Relaxed structures from a DFT study of Ti on W's site at the top of the slip by 1/2[11-1] on (112) in W (Im-3m)

They can include metastable forms and reference structures, such as a clean host or a free molecule. Learned potentials proposed many of the starting structures, and made any amorphous part.

A guest at one site (TiW101), relaxed in r2SCAN with the slip held:
102
Lattice="0 -8.9631 0 8.2331 4.4815 0 0.6495 -2.2408 22.1807" pbc="T T T"
W 0.915 -6.723 0.548
W 3.659 -6.722 0.548
W 0.915 -2.24 0.548
W 3.659 -2.241 0.548
W 6.403 -2.241 0.548
W 6.404 2.241 0.547
W 1.829 -4.482 1.841
W 4.575 -4.482 1.841
W 7.318 -4.481 1.841
W 1.83 0 1.843
W 4.574 0 1.842
W 7.318 0 1.841
W 2.744 -6.724 3.135
W 2.745 -2.24 3.135
W 5.488 -2.24 3.134
W 8.234 -2.241 3.134
W 5.488 2.24 3.134
W 8.234 2.241 3.134
W 0.914 -8.963 4.427
W 0.916 -4.482 4.428
W 3.658 -4.482 4.424
W 6.406 -4.482 4.427
W 3.657 0 4.434
W 6.404 0 4.428
W 1.829 -6.721 5.724
W 4.576 -6.721 5.722
W 1.828 -2.241 5.724
W 4.576 -2.242 5.722
W 7.318 -2.244 5.718
W 7.318 2.244 5.719
W 2.747 -4.482 6.997
W 5.476 -4.481 6.994
W 8.237 -4.482 7.018
W 2.745 0 7.011
W 5.495 0 6.997
W 8.233 0 7.001
W 0.915 -6.715 8.305
W 3.656 -6.736 8.306
W 0.915 -2.249 8.305
W 3.655 -2.227 8.307
W 6.407 -2.246 8.298
W 6.407 2.246 8.297
Ti 1.85 -8.963 9.609
W 1.835 -4.482 9.573
W 4.559 -4.481 9.585
W 7.244 -4.481 9.587
W 4.642 0 9.586
W 7.313 0 9.59
W 1.557 -6.698 11.097
W 4.299 -6.723 11.097
W 1.558 -2.267 11.097
W 4.299 -2.239 11.098
W 7.068 -2.239 11.096
W 7.07 2.239 11.096
W 2.472 -8.964 12.39
W 2.484 -4.481 12.383
W 5.224 -4.481 12.385
W 7.975 -4.482 12.383
W 5.219 0 12.383
W 7.967 0 12.393
W 0.649 -6.72 13.691
W 3.395 -6.721 13.689
W 6.138 -6.722 13.683
W 0.649 -2.243 13.691
W 3.395 -2.242 13.688
W 6.138 -2.242 13.683
W 1.565 -8.963 14.962
W 1.564 -4.482 14.966
W 4.309 -4.482 14.963
W 7.053 -4.481 14.965
W 4.311 0 14.963
W 7.051 0 14.966
W 2.479 -6.723 16.262
W 5.224 -6.722 16.261
W 2.48 -2.241 16.261
W 5.223 -2.241 16.261
W 7.968 -2.241 16.261
W 7.968 2.241 16.261
W 0.65 -8.963 17.554
W 3.394 -8.963 17.553
W 0.649 -4.481 17.554
W 3.394 -4.482 17.553
W 6.138 -4.482 17.553
W 6.139 0 17.554
W 1.564 -6.722 18.847
W 4.309 -6.722 18.847
W 7.053 -6.722 18.848
W 1.564 -2.241 18.847
W 4.309 -2.241 18.848
W 7.053 -2.241 18.848
W 2.48 -8.963 20.14
W 2.479 -4.482 20.14
W 5.223 -4.482 20.14
W 7.968 -4.481 20.14
W 5.224 0 20.141
W 7.968 0 20.141
W 0.65 -6.722 21.435
W 3.394 -6.722 21.435
W 6.138 -6.723 21.434
W 0.65 -2.241 21.435
W 3.394 -2.241 21.435
W 6.138 -2.241 21.435

A guest at one site (TiW101), relaxed in r2SCAN with the slip held:
102
Lattice="0 -8.9631 0 8.2331 4.4815 0 0.6495 -2.2408 22.1807" pbc="T T T"
W 0.916 -6.723 0.55
W 3.66 -6.722 0.548
W 0.914 -2.241 0.548
W 3.66 -2.241 0.548
W 6.402 -2.241 0.547
W 6.403 2.241 0.549
W 1.831 -4.482 1.842
W 4.572 -4.483 1.841
W 7.319 -4.482 1.84
W 1.831 0.001 1.842
W 4.572 0.002 1.841
W 7.319 0 1.84
W 2.741 -6.722 3.142
W 2.745 -2.241 3.133
W 5.491 -2.241 3.133
W 8.231 -2.241 3.13
W 5.49 2.241 3.137
W 8.235 2.241 3.136
W 0.914 -8.966 4.426
W 0.914 -4.478 4.426
W 3.662 -4.478 4.425
W 6.401 -4.48 4.424
W 3.662 -0.004 4.425
W 6.401 -0.001 4.423
W 1.831 -6.723 5.712
W 4.573 -6.722 5.724
W 1.833 -2.241 5.72
W 4.569 -2.24 5.718
W 7.322 -2.241 5.731
W 7.315 2.241 5.725
W 2.743 -4.491 7.005
W 5.491 -4.482 7
W 8.233 -4.488 6.996
W 2.742 0.009 7.005
W 5.491 0 7
W 8.233 0.007 6.995
Ti 0.902 -6.721 8.314
W 3.673 -6.722 8.31
W 0.916 -2.241 8.299
W 3.674 -2.241 8.296
W 6.384 -2.241 8.298
W 6.406 2.24 8.301
W 1.829 -8.991 9.6
W 1.826 -4.455 9.6
W 4.57 -4.482 9.593
W 7.323 -4.471 9.583
W 4.571 0.001 9.593
W 7.324 -0.01 9.584
W 1.566 -6.722 11.087
W 4.308 -6.723 11.102
W 1.567 -2.241 11.108
W 4.305 -2.24 11.097
W 7.052 -2.24 11.099
W 7.053 2.24 11.094
W 2.479 -8.963 12.392
W 2.48 -4.482 12.392
W 5.224 -4.483 12.389
W 7.967 -4.481 12.384
W 5.224 0.001 12.39
W 7.968 0 12.385
W 0.649 -6.722 13.684
W 3.393 -6.723 13.684
W 6.14 -6.722 13.686
W 0.65 -2.241 13.688
W 3.394 -2.241 13.688
W 6.137 -2.241 13.687
W 1.564 -8.962 14.966
W 1.564 -4.482 14.966
W 4.31 -4.482 14.967
W 7.053 -4.482 14.966
W 4.309 0.001 14.966
W 7.052 0 14.967
W 2.479 -6.722 16.26
W 5.223 -6.722 16.26
W 2.479 -2.241 16.261
W 5.223 -2.241 16.26
W 7.968 -2.241 16.259
W 7.968 2.241 16.26
W 0.649 -8.963 17.554
W 3.394 -8.963 17.554
W 0.649 -4.482 17.554
W 3.394 -4.482 17.554
W 6.139 -4.482 17.555
W 6.138 0 17.554
W 1.564 -6.722 18.847
W 4.309 -6.722 18.847
W 7.053 -6.723 18.847
W 1.564 -2.241 18.847
W 4.309 -2.241 18.847
W 7.053 -2.24 18.848
W 2.479 -8.963 20.14
W 2.479 -4.481 20.141
W 5.223 -4.482 20.14
W 7.969 -4.482 20.141
W 5.223 0 20.142
W 7.968 0 20.141
W 0.649 -6.723 21.435
W 3.393 -6.722 21.434
W 6.139 -6.722 21.433
W 0.649 -2.241 21.435
W 3.393 -2.241 21.434
W 6.139 -2.241 21.433

A guest at one site (TiW101), relaxed in r2SCAN with the slip held:
102
Lattice="0 -8.9631 0 8.2331 4.4815 0 0.6495 -2.2408 22.1807" pbc="T T T"
W 0.915 -6.722 0.548
W 3.66 -6.723 0.549
W 0.915 -2.241 0.548
W 3.66 -2.24 0.549
W 6.402 -2.24 0.548
W 6.402 2.239 0.548
W 1.831 -4.481 1.843
W 4.575 -4.482 1.841
W 7.319 -4.482 1.84
W 1.828 0 1.837
W 4.571 0 1.849
W 7.32 0 1.845
W 2.744 -6.719 3.134
W 2.744 -2.244 3.134
W 5.491 -2.244 3.133
W 8.231 -2.242 3.13
W 5.491 2.243 3.133
W 8.231 2.242 3.131
W 0.916 -8.963 4.433
W 0.914 -4.482 4.432
W 3.663 -4.481 4.426
W 6.4 -4.481 4.423
W 3.66 0 4.413
W 6.404 0 4.427
W 1.828 -6.711 5.714
W 4.573 -6.728 5.726
W 1.828 -2.252 5.714
W 4.573 -2.235 5.726
W 7.32 -2.241 5.721
W 7.32 2.241 5.721
W 2.744 -4.482 7.004
W 5.496 -4.481 7
W 8.226 -4.482 6.997
Ti 2.745 0 6.997
W 5.497 0 7.001
W 8.224 0 7.003
W 0.917 -6.73 8.297
W 3.657 -6.716 8.306
W 0.916 -2.234 8.298
W 3.658 -2.247 8.308
W 6.403 -2.24 8.305
W 6.404 2.24 8.305
W 1.83 -8.963 9.596
W 1.818 -4.483 9.592
W 4.588 -4.482 9.582
W 7.327 -4.48 9.591
W 4.56 0 9.579
W 7.32 0 9.593
W 1.567 -6.717 11.1
W 4.307 -6.726 11.101
W 1.569 -2.247 11.1
W 4.307 -2.238 11.101
W 7.051 -2.239 11.102
W 7.05 2.241 11.101
W 2.478 -8.963 12.387
W 2.479 -4.482 12.388
W 5.222 -4.481 12.385
W 7.969 -4.482 12.385
W 5.224 0 12.386
W 7.969 0 12.389
W 0.649 -6.722 13.687
W 3.394 -6.723 13.687
W 6.138 -6.722 13.687
W 0.649 -2.241 13.687
W 3.395 -2.24 13.687
W 6.138 -2.241 13.687
W 1.564 -8.963 14.965
W 1.565 -4.481 14.967
W 4.309 -4.482 14.966
W 7.053 -4.482 14.965
W 4.309 0 14.965
W 7.053 0 14.966
W 2.479 -6.722 16.261
W 5.224 -6.722 16.261
W 2.478 -2.241 16.261
W 5.224 -2.241 16.262
W 7.968 -2.241 16.261
W 7.968 2.241 16.261
W 0.649 -8.963 17.554
W 3.394 -8.963 17.554
W 0.649 -4.482 17.554
W 3.394 -4.482 17.554
W 6.138 -4.482 17.554
W 6.139 0 17.554
W 1.564 -6.722 18.848
W 4.309 -6.722 18.848
W 7.053 -6.723 18.847
W 1.565 -2.241 18.848
W 4.309 -2.241 18.847
W 7.052 -2.241 18.848
W 2.479 -8.963 20.141
W 2.479 -4.481 20.141
W 5.223 -4.482 20.14
W 7.968 -4.482 20.14
W 5.223 0 20.141
W 7.968 0.001 20.14
W 0.649 -6.722 21.435
W 3.393 -6.722 21.435
W 6.138 -6.722 21.434
W 0.648 -2.241 21.434
W 3.394 -2.241 21.437
W 6.139 -2.241 21.435

A guest at one site (TiW101), relaxed in r2SCAN with the slip held:
102
Lattice="0 -8.9631 0 8.2331 4.4815 0 0.6495 -2.2408 22.1807" pbc="T T T"
Ti 0.915 -6.722 0.548
W 3.667 -6.722 0.549
W 0.915 -2.241 0.548
W 3.669 -2.241 0.544
W 6.395 -2.241 0.547
W 6.394 2.241 0.552
W 1.832 -4.471 1.844
W 4.57 -4.481 1.843
W 7.319 -4.474 1.837
W 1.832 -0.01 1.844
W 4.571 0 1.843
W 7.32 -0.007 1.837
W 2.741 -6.722 3.127
W 2.745 -2.241 3.129
W 5.489 -2.241 3.134
W 8.235 -2.241 3.141
W 5.492 2.241 3.138
W 8.23 2.241 3.135
W 0.915 -8.966 4.427
W 0.916 -4.479 4.427
W 3.661 -4.483 4.429
W 6.401 -4.484 4.428
W 3.661 0.001 4.43
W 6.401 0.002 4.428
W 1.832 -6.722 5.724
W 4.573 -6.722 5.723
W 1.829 -2.241 5.72
W 4.573 -2.241 5.719
W 7.32 -2.241 5.715
W 7.318 2.241 5.723
W 2.744 -4.482 7.002
W 5.489 -4.48 7.002
W 8.233 -4.481 7.001
W 2.744 0 7.002
W 5.489 -0.001 7.002
W 8.233 -0.001 7
W 0.914 -6.722 8.299
W 3.661 -6.722 8.301
W 0.914 -2.241 8.301
W 3.659 -2.241 8.301
W 6.403 -2.241 8.301
W 6.403 2.241 8.301
W 1.83 -8.962 9.589
W 1.829 -4.482 9.589
W 4.574 -4.482 9.59
W 7.319 -4.481 9.59
W 4.574 0 9.591
W 7.318 0 9.59
W 1.564 -6.722 11.099
W 4.308 -6.722 11.099
W 1.565 -2.241 11.098
W 4.309 -2.241 11.098
W 7.053 -2.241 11.099
W 7.053 2.241 11.099
W 2.479 -8.963 12.385
W 2.479 -4.481 12.387
W 5.223 -4.481 12.387
W 7.968 -4.482 12.387
W 5.223 0 12.387
W 7.968 0 12.387
W 0.65 -6.723 13.686
W 3.394 -6.722 13.686
W 6.138 -6.722 13.686
W 0.649 -2.241 13.686
W 3.394 -2.241 13.686
W 6.138 -2.241 13.686
W 1.565 -8.963 14.968
W 1.564 -4.482 14.966
W 4.309 -4.481 14.966
W 7.052 -4.481 14.966
W 4.309 0 14.966
W 7.052 0 14.967
W 2.48 -6.722 16.262
W 5.223 -6.723 16.261
W 2.479 -2.241 16.262
W 5.222 -2.24 16.261
W 7.968 -2.241 16.261
W 7.968 2.241 16.261
W 0.648 -8.963 17.552
W 3.392 -8.963 17.561
W 0.65 -4.481 17.557
W 3.394 -4.482 17.554
W 6.139 -4.482 17.553
W 6.14 0 17.558
W 1.564 -6.72 18.848
W 4.311 -6.72 18.847
W 7.052 -6.721 18.846
W 1.563 -2.244 18.848
W 4.311 -2.243 18.847
W 7.052 -2.242 18.845
W 2.478 -8.963 20.133
W 2.483 -4.481 20.141
W 5.22 -4.481 20.138
W 7.97 -4.481 20.148
W 5.223 0 20.142
W 7.967 0 20.147
W 0.648 -6.712 21.431
W 3.393 -6.729 21.439
W 6.141 -6.723 21.433
W 0.648 -2.251 21.431
W 3.393 -2.234 21.439
W 6.141 -2.241 21.433

A guest at one site (TiW101), relaxed in r2SCAN with the slip held:
102
Lattice="0 -8.9631 0 8.2331 4.4815 0 0.6495 -2.2408 22.1807" pbc="T T T"
W 3.656 -6.722 0.55
W 3.656 -2.241 0.55
W 6.405 -2.234 0.543
W 6.405 2.234 0.544
W 0.917 -6.732 0.551
W 0.917 -2.231 0.551
W 1.827 -4.482 1.834
W 4.577 -4.482 1.844
W 7.315 -4.482 1.841
W 1.83 0 1.834
W 4.574 0 1.84
W 7.32 0 1.848
W 2.746 -6.721 3.137
W 2.746 -2.242 3.136
W 5.487 -2.243 3.135
W 8.234 -2.244 3.134
W 5.487 2.243 3.135
W 8.234 2.244 3.134
W 0.914 -8.963 4.425
W 0.917 -4.481 4.43
W 3.658 -4.482 4.429
W 6.403 -4.482 4.428
W 3.658 0 4.424
W 6.405 0 4.421
W 1.829 -6.722 5.722
W 4.575 -6.723 5.722
W 1.829 -2.241 5.722
W 4.575 -2.24 5.722
W 7.318 -2.24 5.721
W 7.318 2.241 5.721
W 2.745 -4.482 7.002
W 5.489 -4.482 7.002
W 8.234 -4.482 7.002
W 2.745 0 7.002
W 5.489 0 7.002
W 8.232 0 7
W 0.914 -6.722 8.301
W 3.659 -6.722 8.303
W 0.915 -2.241 8.301
W 3.659 -2.241 8.302
W 6.404 -2.241 8.302
W 6.404 2.241 8.302
W 1.83 -8.964 9.589
W 1.828 -4.481 9.589
W 4.574 -4.481 9.59
W 7.318 -4.482 9.59
W 4.575 0 9.589
W 7.319 0.001 9.591
W 1.564 -6.723 11.097
W 4.307 -6.722 11.099
W 1.564 -2.24 11.099
W 4.309 -2.241 11.098
W 7.054 -2.241 11.099
W 7.053 2.241 11.099
W 2.479 -8.963 12.387
W 2.479 -4.481 12.386
W 5.223 -4.481 12.386
W 7.968 -4.481 12.387
W 5.223 0 12.385
W 7.968 0 12.387
W 0.651 -6.722 13.688
W 3.394 -6.723 13.687
W 6.138 -6.722 13.687
W 0.649 -2.241 13.687
W 3.394 -2.241 13.686
W 6.138 -2.241 13.686
W 1.565 -8.963 14.967
W 1.565 -4.482 14.967
W 4.308 -4.482 14.966
W 7.053 -4.481 14.966
W 4.308 0.001 14.966
W 7.053 0 14.966
W 2.477 -6.722 16.268
W 5.225 -6.722 16.264
W 2.48 -2.241 16.26
W 5.224 -2.241 16.26
W 7.966 -2.241 16.259
W 7.968 2.241 16.263
W 0.649 -8.966 17.555
W 3.396 -8.965 17.553
W 0.649 -4.479 17.554
W 3.396 -4.479 17.553
W 6.137 -4.481 17.552
W 6.137 -0.001 17.552
W 1.563 -6.722 18.84
W 4.309 -6.722 18.848
W 1.568 -2.241 18.847
W 4.305 -2.241 18.844
W 7.052 -6.722 18.854
W 7.056 -2.241 18.854
W 2.478 -8.957 20.145
W 2.478 -4.488 20.145
W 5.226 -4.482 20.139
W 7.966 -4.491 20.137
W 5.226 0 20.139
W 7.966 0.01 20.137
Ti 0.649 -6.722 21.434
W 3.402 -6.722 21.436
W 6.129 -6.722 21.438
W 0.649 -2.241 21.434
W 3.403 -2.241 21.431
W 6.13 -2.241 21.433
